Relaxed surfaces of Pb2ScSbO6 (R3)

Miller indices refer to the conventional cell with roughly a = 5.7 Å, c = 14.1 Å. A slab's termination, or an adsorbate's site, needn't be the most stable one. Unless it was free, the lattice is the bulk crystal's, which may come from another functional.

A (01-12) slab (18 O, 6 Pb, 3 Sb and 3 Sc atoms), relaxed in r2SCAN with the first 10 atoms held:
30
Lattice="5.7408 0 0 0 5.7608 0 0 0 25.2067" pbc="T T F"
O 3.067 2.865 11.516
O 5.54 5.749 11.631
Pb 2.87 0.314 11.745
Pb 0 3.178 11.733
O 1.339 1.535 13.407
O 1.453 4.5 13.406
Sb 0 0.104 13.623
O 4.205 1.339 13.685
Sc 2.87 3.028 13.654
O 4.488 4.3 13.69
Pb 2.678 0.38 7.595
O 2.447 2.839 7.629
Pb 0.145 3.364 7.592
O 0.475 5.625 7.605
O 4.52 1.859 9.37
O 3.967 4.631 9.374
Sc 5.7 0.18 9.519
Sb 2.872 2.991 9.541
O 1.829 1.221 9.702
O 1.139 3.994 9.752
O 0.102 0.035 15.634
Pb 3.002 0.281 15.673
O 2.674 2.834 15.677
Pb 5.712 3.177 15.778
Sc 0.087 0.162 17.627
O 4.244 1.574 17.557
Sb 2.837 2.984 17.587
O 4.254 4.342 17.553
O 1.437 4.335 17.74
O 1.507 1.575 17.883

A (01-12) slab (18 O, 6 Pb, 3 Sb and 3 Sc atoms), relaxed in r2SCAN with the first 10 atoms held:
30
Lattice="5.7408 0 0 0 5.7608 0 0 0 25.4381" pbc="T T F"
O 1.339 1.495 11.517
O 1.453 4.46 11.516
Sb 0 0.064 11.734
O 4.205 1.299 11.796
Sc 2.87 2.988 11.765
O 4.488 4.26 11.801
O 0.197 5.725 13.693
O 2.67 2.848 13.808
Pb 2.87 0.278 13.91
Pb 0 3.174 13.922
O 4.219 1.548 7.531
O 4.281 4.315 7.593
Sc 5.654 0.118 7.746
O 1.478 1.57 7.81
Sb 2.891 2.965 7.802
O 1.483 4.334 7.814
Pb 2.782 0.22 9.641
Pb 0.014 3.102 9.571
O 5.572 0.003 9.722
O 3.075 2.855 9.715
O 4.366 1.624 15.602
O 4.216 4.4 15.627
Sc 0.006 0.174 15.796
Sb 2.885 2.974 15.791
O 1.73 1.335 16.045
O 1.297 4.146 16.035
O 3.29 2.853 17.745
O 5.254 5.721 17.807
Pb 3.051 0.557 17.946
Pb 5.596 3.53 17.897
